Relaxed structures from a DFT study of these cases:
- atomic H on the Ni/Si-terminated NiSi(010) surface; axes b < a < c, 1.7 H atoms/nm²
- subsurface interstitial H under the Ni/Si-terminated NiSi(010) surface; axes b < a < c, 1.7 H atoms/nm²
- inward diffusion of H at the Ni/Si-terminated NiSi(010) surface; axes b < a < c, 1.7 H atoms/nm²
- outward diffusion of H at the Ni/Si-terminated NiSi(010) surface; axes b < a < c, 1.7 H atoms/nm²
- the transition state for diffusion of H into the Ni/Si-terminated NiSi(010) surface; axes b < a < c, 1.7 H atoms/nm²

They can include metastable forms, forms that only their symmetry keeps from distorting, and reference structures, such as a clean host or a free molecule. Many lattices were held, and may come from another functional. Learned potentials proposed many of the starting structures, and made any amorphous part.

A slab (1 H, 28 Ni and 28 Si atoms), relaxed in rev-vdW-DF2 with the first 16 atoms held:
57
Lattice="7.6088 0 0 -0.6272 7.5829 0 0 0 23.6" pbc="T T F"
Ni 6.301 1.15 5.5
Ni 0.941 2.583 5.5
Si 3.208 2.787 5.5
Si 6.317 3.427 5.5
Ni 2.183 4.942 5.5
Ni 4.431 6.374 5.5
Si 6.699 6.578 5.5
Si 2.199 7.218 5.5
Si 4.782 0.365 7.181
Si 0.283 1.005 7.181
Ni 2.55 1.209 7.181
Ni 4.799 2.641 7.181
Si 0.664 4.156 7.181
Si 3.774 4.796 7.181
Ni 6.041 5 7.181
Ni 0.681 6.433 7.181
Si 3.197 2.795 8.836
Si 6.32 3.416 8.841
Si 6.686 6.582 8.833
Si 2.21 7.203 8.828
Ni 6.289 1.139 8.877
Ni 0.932 2.573 8.872
Ni 2.175 4.931 8.87
Ni 4.425 6.362 8.87
Si 4.758 0.359 10.532
Si 0.288 0.978 10.519
Ni 2.555 1.204 10.5
Ni 4.794 2.644 10.519
Si 0.649 4.164 10.523
Si 3.781 4.788 10.53
Ni 6.05 5.008 10.527
Ni 0.683 6.44 10.509
Ni 6.297 1.138 12.173
Ni 0.934 2.567 12.163
Si 3.19 2.772 12.19
Si 6.33 3.41 12.18
Ni 2.172 4.942 12.178
Ni 4.424 6.376 12.203
Si 6.71 6.589 12.22
Si 2.189 7.215 12.2
Ni 4.806 2.64 13.825
Si 0.643 4.177 13.839
Si 3.793 4.763 13.831
Ni 6.051 4.986 13.835
Si 4.742 0.38 13.883
Si 0.293 1.01 13.876
Ni 2.557 1.195 13.874
Ni 0.677 6.46 13.928
Ni 4.389 6.322 15.345
Ni 6.264 1.126 15.397
Ni 0.922 2.591 15.375
Ni 2.174 4.894 15.358
Si 3.181 2.856 15.459
Si 6.387 3.4 15.497
Si 6.622 6.628 15.494
Si 2.238 7.174 15.589
H 2.51 0.16 16.94

A slab (1 H, 28 Ni and 28 Si atoms), relaxed in rev-vdW-DF2 with the first 16 atoms held:
57
Lattice="7.6088 0 0 -0.6272 7.5829 0 0 0 23.6" pbc="T T F"
Ni 6.301 1.15 5.5
Ni 0.941 2.583 5.5
Si 3.208 2.787 5.5
Si 6.317 3.427 5.5
Ni 2.183 4.942 5.5
Ni 4.431 6.374 5.5
Si 6.699 6.578 5.5
Si 2.199 7.218 5.5
Si 4.782 0.365 7.181
Si 0.283 1.005 7.181
Ni 2.55 1.209 7.181
Ni 4.799 2.641 7.181
Si 0.664 4.156 7.181
Si 3.774 4.796 7.181
Ni 6.041 5 7.181
Ni 0.681 6.433 7.181
Si 3.195 2.79 8.837
Si 6.321 3.417 8.84
Si 6.685 6.582 8.835
Si 2.21 7.208 8.833
Ni 6.291 1.14 8.874
Ni 0.93 2.573 8.872
Ni 2.174 4.931 8.873
Ni 4.422 6.363 8.873
Si 4.759 0.365 10.527
Si 0.287 0.988 10.525
Ni 2.557 1.205 10.523
Ni 4.796 2.645 10.519
Si 0.644 4.156 10.529
Si 3.779 4.78 10.53
Ni 6.045 5.003 10.527
Ni 0.69 6.438 10.504
Ni 6.283 1.136 12.18
Ni 0.928 2.57 12.185
Si 3.194 2.785 12.193
Si 6.322 3.406 12.194
Ni 2.175 4.941 12.178
Ni 4.424 6.379 12.199
Si 6.718 6.587 12.176
Si 2.185 7.214 12.222
Si 4.725 0.462 13.894
Si 0.263 0.99 13.89
Ni 2.526 1.218 13.874
Ni 4.78 2.688 13.885
Si 0.682 4.152 13.889
Si 3.702 4.717 13.907
Ni 6.054 4.956 13.863
H 5.076 6.262 13.884
Ni 0.641 6.427 13.878
Ni 6.27 1.131 15.44
Ni 0.913 2.549 15.44
Ni 4.411 6.368 15.391
Si 6.396 3.402 15.545
Ni 2.144 4.923 15.471
Si 2.238 7.201 15.53
Si 3.172 2.828 15.6
Si 6.71 6.654 15.62

A slab (1 H, 28 Ni and 28 Si atoms), relaxed in rev-vdW-DF2 with the first 16 atoms held:
57
Lattice="7.6088 0 0 -0.6272 7.5829 0 0 0 23.6" pbc="T T F"
Ni 6.301 1.15 5.5
Ni 0.941 2.583 5.5
Si 3.208 2.787 5.5
Si 6.317 3.427 5.5
Ni 2.183 4.942 5.5
Ni 4.431 6.374 5.5
Si 6.699 6.578 5.5
Si 2.199 7.218 5.5
Si 4.782 0.365 7.181
Si 0.283 1.005 7.181
Ni 2.55 1.209 7.181
Ni 4.799 2.641 7.181
Si 0.664 4.156 7.181
Si 3.774 4.796 7.181
Ni 6.041 5 7.181
Ni 0.681 6.433 7.181
Si 3.194 2.787 8.839
Si 6.326 3.41 8.828
Si 6.691 6.589 8.836
Si 2.201 7.208 8.843
Ni 6.291 1.138 8.872
Ni 0.933 2.569 8.871
Ni 2.173 4.931 8.876
Ni 4.423 6.367 8.874
Si 4.762 0.371 10.53
Si 0.287 0.987 10.531
Ni 2.557 1.207 10.533
Ni 4.799 2.649 10.513
Si 0.641 4.154 10.523
Si 3.778 4.777 10.527
Ni 6.047 5.005 10.494
Ni 0.676 6.437 10.53
Ni 6.292 1.15 12.179
Ni 0.936 2.573 12.186
Si 3.204 2.799 12.207
Si 6.333 3.437 12.185
Ni 2.161 4.933 12.18
Ni 4.426 6.366 12.177
Si 6.684 6.567 12.21
Si 2.198 7.199 12.208
Ni 2.559 1.185 13.842
Ni 4.8 2.664 13.843
Si 4.804 0.396 13.885
Si 0.274 1.003 13.878
Si 0.638 4.136 13.896
Si 3.754 4.841 13.862
Ni 6.065 4.996 13.904
Ni 0.643 6.425 13.892
H 5.469 3.816 14.866
Ni 0.986 2.516 15.398
Ni 2.161 4.894 15.421
Ni 4.401 6.388 15.425
Ni 6.309 1.186 15.461
Si 3.206 2.822 15.499
Si 2.256 7.181 15.487
Si 6.652 6.665 15.566
Si 6.682 3.463 16.043

A slab (1 H, 28 Ni and 28 Si atoms), relaxed in rev-vdW-DF2 with the first 16 atoms held:
57
Lattice="7.6088 0 0 -0.6272 7.5829 0 0 0 23.6" pbc="T T F"
Ni 6.301 1.15 5.5
Ni 0.941 2.583 5.5
Si 3.208 2.787 5.5
Si 6.317 3.427 5.5
Ni 2.183 4.942 5.5
Ni 4.431 6.374 5.5
Si 6.699 6.578 5.5
Si 2.199 7.218 5.5
Si 4.782 0.365 7.181
Si 0.283 1.005 7.181
Ni 2.55 1.209 7.181
Ni 4.799 2.641 7.181
Si 0.664 4.156 7.181
Si 3.774 4.796 7.181
Ni 6.041 5 7.181
Ni 0.681 6.433 7.181
Si 3.196 2.792 8.837
Si 6.323 3.416 8.836
Si 6.689 6.582 8.841
Si 2.201 7.205 8.835
Ni 6.296 1.141 8.872
Ni 0.931 2.574 8.875
Ni 2.172 4.931 8.876
Ni 4.42 6.362 8.871
Si 4.782 0.371 10.516
Si 0.29 0.984 10.532
Ni 2.558 1.213 10.515
Ni 4.799 2.648 10.521
Si 0.637 4.16 10.531
Si 3.771 4.769 10.533
Ni 6.039 4.999 10.516
Ni 0.679 6.438 10.532
Si 2.288 7.183 12.133
Ni 6.287 1.148 12.177
Ni 0.918 2.589 12.186
Si 3.193 2.787 12.207
Si 6.301 3.432 12.216
Ni 2.162 4.926 12.199
Ni 4.431 6.353 12.19
Si 6.67 6.562 12.205
H 1.491 0.25 13.124
Si 4.775 0.364 13.899
Ni 2.54 1.197 13.885
Ni 4.777 2.642 13.879
Si 0.649 4.155 13.909
Si 3.773 4.786 13.897
Ni 6.039 4.991 13.9
Ni 0.63 6.429 13.911
Si 0.141 1.148 13.957
Ni 2.159 4.919 15.438
Ni 6.19 1.149 15.529
Ni 0.911 2.586 15.49
Ni 4.394 6.342 15.451
Si 6.632 6.687 15.544
Si 3.179 2.842 15.551
Si 6.357 3.424 15.581
Si 2.272 7.194 15.579

A slab (1 H, 28 Ni and 28 Si atoms), relaxed in rev-vdW-DF2 with the first 16 atoms held:
57
Lattice="7.6088 0 0 -0.6272 7.5829 0 0 0 23.6" pbc="T T F"
Ni 6.301 1.15 5.5
Ni 0.941 2.583 5.5
Si 3.208 2.787 5.5
Si 6.317 3.427 5.5
Ni 2.183 4.942 5.5
Ni 4.431 6.374 5.5
Si 6.699 6.578 5.5
Si 2.199 7.218 5.5
Si 4.782 0.365 7.181
Si 0.283 1.005 7.181
Ni 2.55 1.209 7.181
Ni 4.799 2.641 7.181
Si 0.664 4.156 7.181
Si 3.774 4.796 7.181
Ni 6.041 5 7.181
Ni 0.681 6.433 7.181
Si 3.2 2.789 8.842
Si 6.317 3.419 8.841
Si 6.686 6.583 8.835
Si 2.201 7.207 8.841
Ni 6.297 1.143 8.874
Ni 0.933 2.566 8.866
Ni 2.171 4.932 8.879
Ni 4.422 6.364 8.872
Si 4.773 0.375 10.511
Si 0.279 0.998 10.544
Ni 2.548 1.21 10.524
Ni 4.801 2.654 10.531
Si 0.638 4.137 10.509
Si 3.784 4.774 10.522
Ni 6.05 5.012 10.531
Ni 0.668 6.439 10.531
Ni 6.275 1.167 12.192
Ni 0.939 2.594 12.193
Si 3.207 2.786 12.222
Si 6.325 3.44 12.222
Ni 2.197 4.941 12.193
H 0.898 5.959 12.24
Ni 4.394 6.362 12.193
Si 6.606 6.624 12.224
Si 2.3 7.293 12.218
Si 4.799 0.381 13.927
Si 0.277 1.024 13.889
Ni 2.548 1.194 13.895
Ni 4.792 2.655 13.891
Si 0.657 4.126 13.929
Si 3.789 4.8 13.911
Ni 6.055 4.995 13.901
Ni 0.645 6.435 13.887
Ni 2.155 4.922 15.438
Ni 6.292 1.13 15.464
Ni 0.92 2.54 15.474
Si 3.174 2.858 15.538
Ni 4.405 6.356 15.458
Si 2.255 7.189 15.546
Si 6.381 3.402 15.567
Si 6.664 6.647 15.565

A slab (1 H, 28 Ni and 28 Si atoms), relaxed in rev-vdW-DF2 with the first 16 atoms held:
57
Lattice="7.6088 0 0 -0.6272 7.5829 0 0 0 23.6" pbc="T T F"
Ni 6.301 1.15 5.5
Ni 0.941 2.583 5.5
Si 3.208 2.787 5.5
Si 6.317 3.427 5.5
Ni 2.183 4.942 5.5
Ni 4.431 6.374 5.5
Si 6.699 6.578 5.5
Si 2.199 7.218 5.5
Si 4.782 0.365 7.181
Si 0.283 1.005 7.181
Ni 2.55 1.209 7.181
Ni 4.799 2.641 7.181
Si 0.664 4.156 7.181
Si 3.774 4.796 7.181
Ni 6.041 5 7.181
Ni 0.681 6.433 7.181
Si 3.192 2.789 8.838
Si 6.326 3.411 8.829
Si 6.693 6.59 8.833
Si 2.201 7.208 8.842
Ni 6.29 1.137 8.868
Ni 0.93 2.571 8.878
Ni 2.173 4.93 8.878
Ni 4.422 6.367 8.872
Si 4.766 0.358 10.534
Si 0.293 0.963 10.516
Ni 2.559 1.206 10.538
Ni 4.797 2.638 10.511
Si 0.635 4.156 10.537
Si 3.772 4.78 10.53
Ni 6.041 5.021 10.488
Ni 0.691 6.432 10.53
Ni 6.288 1.129 12.187
Ni 0.96 2.579 12.182
Si 3.222 2.783 12.223
Si 6.207 3.491 12.176
Ni 2.179 4.928 12.194
Ni 4.433 6.359 12.198
Si 6.702 6.566 12.224
Si 2.217 7.208 12.226
H 7.234 2.148 12.991
Si 4.814 0.359 13.917
Ni 2.585 1.198 13.901
Ni 4.784 2.645 13.92
Si 0.689 4.152 13.913
Si 3.773 4.8 13.902
Ni 6.054 4.959 13.906
Ni 0.687 6.405 13.885
Si 0.356 0.885 14.061
Ni 6.288 1.087 15.503
Ni 0.943 2.56 15.475
Ni 2.168 4.914 15.469
Ni 4.417 6.33 15.459
Si 2.286 7.181 15.549
Si 3.19 2.857 15.57
Si 6.41 3.372 15.558
Si 6.678 6.555 15.613

A slab (1 H, 28 Ni and 28 Si atoms), relaxed in rev-vdW-DF2 with the first 16 atoms held:
57
Lattice="7.6088 0 0 -0.6272 7.5829 0 0 0 23.6" pbc="T T F"
Ni 6.301 1.15 5.5
Ni 0.941 2.583 5.5
Si 3.208 2.787 5.5
Si 6.317 3.427 5.5
Ni 2.183 4.942 5.5
Ni 4.431 6.374 5.5
Si 6.699 6.578 5.5
Si 2.199 7.218 5.5
Si 4.782 0.365 7.181
Si 0.283 1.005 7.181
Ni 2.55 1.209 7.181
Ni 4.799 2.641 7.181
Si 0.664 4.156 7.181
Si 3.774 4.796 7.181
Ni 6.041 5 7.181
Ni 0.681 6.433 7.181
Si 3.196 2.769 8.831
Si 6.327 3.423 8.843
Si 6.683 6.587 8.839
Si 2.204 7.206 8.842
Ni 6.292 1.148 8.871
Ni 0.931 2.574 8.877
Ni 2.17 4.929 8.869
Ni 4.421 6.367 8.879
Si 4.778 0.386 10.528
Si 0.274 1.003 10.538
Ni 2.551 1.214 10.52
Ni 4.815 2.64 10.536
Si 0.641 4.161 10.532
Si 3.815 4.694 10.456
Ni 6.053 5.014 10.541
Ni 0.663 6.449 10.521
H 3.064 6.059 11.449
Ni 6.293 1.153 12.209
Ni 0.936 2.583 12.201
Si 3.205 2.794 12.228
Si 6.328 3.431 12.232
Ni 2.169 4.948 12.196
Ni 4.444 6.398 12.212
Si 6.702 6.594 12.237
Si 2.043 7.328 12.274
Si 4.765 0.389 13.905
Si 0.277 1.041 13.924
Ni 4.785 2.663 13.9
Si 0.672 4.175 13.91
Si 3.775 4.793 13.927
Ni 6.044 5.003 13.894
Ni 0.657 6.453 13.93
Ni 2.551 1.243 13.963
Ni 6.262 1.146 15.457
Ni 0.913 2.593 15.473
Si 6.377 3.418 15.549
Ni 2.159 4.936 15.472
Ni 4.399 6.366 15.451
Si 3.186 2.882 15.593
Si 6.642 6.666 15.553
Si 2.268 7.204 15.578

A slab (1 H, 28 Ni and 28 Si atoms), relaxed in rev-vdW-DF2 with the first 16 atoms held:
57
Lattice="7.6088 0 0 -0.6272 7.5829 0 0 0 23.6" pbc="T T F"
Ni 6.301 1.15 5.5
Ni 0.941 2.583 5.5
Si 3.208 2.787 5.5
Si 6.317 3.427 5.5
Ni 2.183 4.942 5.5
Ni 4.431 6.374 5.5
Si 6.699 6.578 5.5
Si 2.199 7.218 5.5
Si 4.782 0.365 7.181
Si 0.283 1.005 7.181
Ni 2.55 1.209 7.181
Ni 4.799 2.641 7.181
Si 0.664 4.156 7.181
Si 3.774 4.796 7.181
Ni 6.041 5 7.181
Ni 0.681 6.433 7.181
Si 3.194 2.79 8.835
Si 6.325 3.413 8.832
Si 6.69 6.586 8.838
Si 2.201 7.206 8.84
Ni 6.292 1.139 8.873
Ni 0.933 2.572 8.87
Ni 2.173 4.931 8.875
Ni 4.421 6.366 8.875
Si 4.762 0.371 10.526
Si 0.29 0.987 10.524
Ni 2.553 1.209 10.526
Ni 4.796 2.65 10.512
Si 0.646 4.155 10.53
Si 3.773 4.776 10.529
Ni 6.047 5.004 10.504
Ni 0.68 6.437 10.529
Ni 6.295 1.142 12.164
Ni 0.917 2.573 12.2
Si 3.179 2.797 12.187
Si 6.315 3.438 12.191
Ni 2.17 4.933 12.197
Ni 4.432 6.361 12.167
Si 6.691 6.571 12.213
Si 2.21 7.207 12.203
Ni 4.754 2.656 13.82
Si 4.797 0.355 13.867
Si 0.33 0.987 13.874
Ni 2.589 1.198 13.874
Si 0.628 4.153 13.902
Si 3.789 4.82 13.886
Ni 6.051 4.992 13.893
Ni 0.688 6.436 13.864
H 6.168 2.413 14.532
Ni 6.318 1.142 15.445
Ni 0.948 2.559 15.434
Ni 2.155 4.93 15.417
Ni 4.433 6.374 15.44
Si 3.191 2.877 15.521
Si 6.697 6.649 15.536
Si 2.283 7.2 15.524
Si 6.469 3.573 15.839

A slab (1 H, 28 Ni and 28 Si atoms), relaxed in rev-vdW-DF2 with the first 16 atoms held:
57
Lattice="7.6088 0 0 -0.6272 7.5829 0 0 0 23.6" pbc="T T F"
Ni 6.301 1.15 5.5
Ni 0.941 2.583 5.5
Si 3.208 2.787 5.5
Si 6.317 3.427 5.5
Ni 2.183 4.942 5.5
Ni 4.431 6.374 5.5
Si 6.699 6.578 5.5
Si 2.199 7.218 5.5
Si 4.782 0.365 7.181
Si 0.283 1.005 7.181
Ni 2.55 1.209 7.181
Ni 4.799 2.641 7.181
Si 0.664 4.156 7.181
Si 3.774 4.796 7.181
Ni 6.041 5 7.181
Ni 0.681 6.433 7.181
Si 3.195 2.791 8.836
Si 6.325 3.414 8.834
Si 6.688 6.585 8.835
Si 2.202 7.208 8.839
Ni 6.291 1.14 8.869
Ni 0.931 2.572 8.876
Ni 2.172 4.932 8.872
Ni 4.422 6.366 8.875
Si 4.759 0.372 10.522
Si 0.283 0.983 10.527
Ni 2.555 1.21 10.525
Ni 4.801 2.65 10.513
Si 0.643 4.164 10.524
Si 3.777 4.771 10.522
Ni 6.047 5.001 10.511
Ni 0.679 6.441 10.523
Ni 6.28 1.153 12.173
Ni 0.935 2.579 12.165
Si 3.207 2.789 12.202
Si 6.31 3.431 12.212
Ni 2.184 4.932 12.186
Ni 4.425 6.36 12.164
Si 6.683 6.58 12.202
Si 2.201 7.203 12.2
Si 0.65 4.167 13.84
Si 4.795 0.357 13.863
Si 0.275 1.02 13.85
Ni 2.556 1.19 13.853
Ni 4.778 2.657 13.872
Si 3.79 4.82 13.891
Ni 6.052 4.999 13.9
Ni 0.65 6.455 13.876
Ni 6.28 1.224 15.428
Ni 0.895 2.553 15.398
Ni 2.128 4.938 15.401
Ni 4.413 6.374 15.447
Si 3.079 2.877 15.459
Si 6.656 6.72 15.536
Si 2.272 7.203 15.507
H 5.05 2.378 15.648
Si 6.54 3.588 15.699

A slab (1 H, 28 Ni and 28 Si atoms), relaxed in rev-vdW-DF2 with the first 16 atoms held:
57
Lattice="7.6088 0 0 -0.6272 7.5829 0 0 0 23.6" pbc="T T F"
Ni 6.301 1.15 5.5
Ni 0.941 2.583 5.5
Si 3.208 2.787 5.5
Si 6.317 3.427 5.5
Ni 2.183 4.942 5.5
Ni 4.431 6.374 5.5
Si 6.699 6.578 5.5
Si 2.199 7.218 5.5
Si 4.782 0.365 7.181
Si 0.283 1.005 7.181
Ni 2.55 1.209 7.181
Ni 4.799 2.641 7.181
Si 0.664 4.156 7.181
Si 3.774 4.796 7.181
Ni 6.041 5 7.181
Ni 0.681 6.433 7.181
Si 3.2 2.793 8.837
Si 6.323 3.411 8.836
Si 6.685 6.581 8.837
Si 2.207 7.208 8.837
Ni 6.291 1.137 8.872
Ni 0.933 2.573 8.868
Ni 2.175 4.932 8.881
Ni 4.422 6.361 8.868
Si 4.765 0.363 10.528
Si 0.286 0.994 10.529
Ni 2.559 1.212 10.51
Ni 4.802 2.644 10.524
Si 0.639 4.153 10.527
Si 3.788 4.78 10.53
Ni 6.048 4.994 10.518
Ni 0.679 6.441 10.518
Ni 6.275 1.138 12.189
Ni 0.945 2.577 12.183
Si 3.207 2.786 12.208
Si 6.323 3.409 12.214
Ni 2.178 4.939 12.154
Ni 4.425 6.375 12.204
Si 6.675 6.569 12.182
Si 2.219 7.231 12.203
Si 0.284 0.983 13.826
Si 3.797 4.827 13.838
Ni 0.682 6.422 13.774
Si 4.724 0.365 13.927
Ni 2.566 1.202 13.892
Ni 4.771 2.662 13.909
Si 0.735 4.137 13.923
Ni 6.085 4.963 13.873
Ni 6.282 1.113 15.383
Ni 2.222 5.137 15.427
Ni 4.446 6.33 15.424
Ni 0.97 2.427 15.467
Si 3.148 3.017 15.5
Si 6.453 3.38 15.504
Si 6.667 6.612 15.53
Si 1.377 7.452 15.782
H 3.006 6.324 16.296
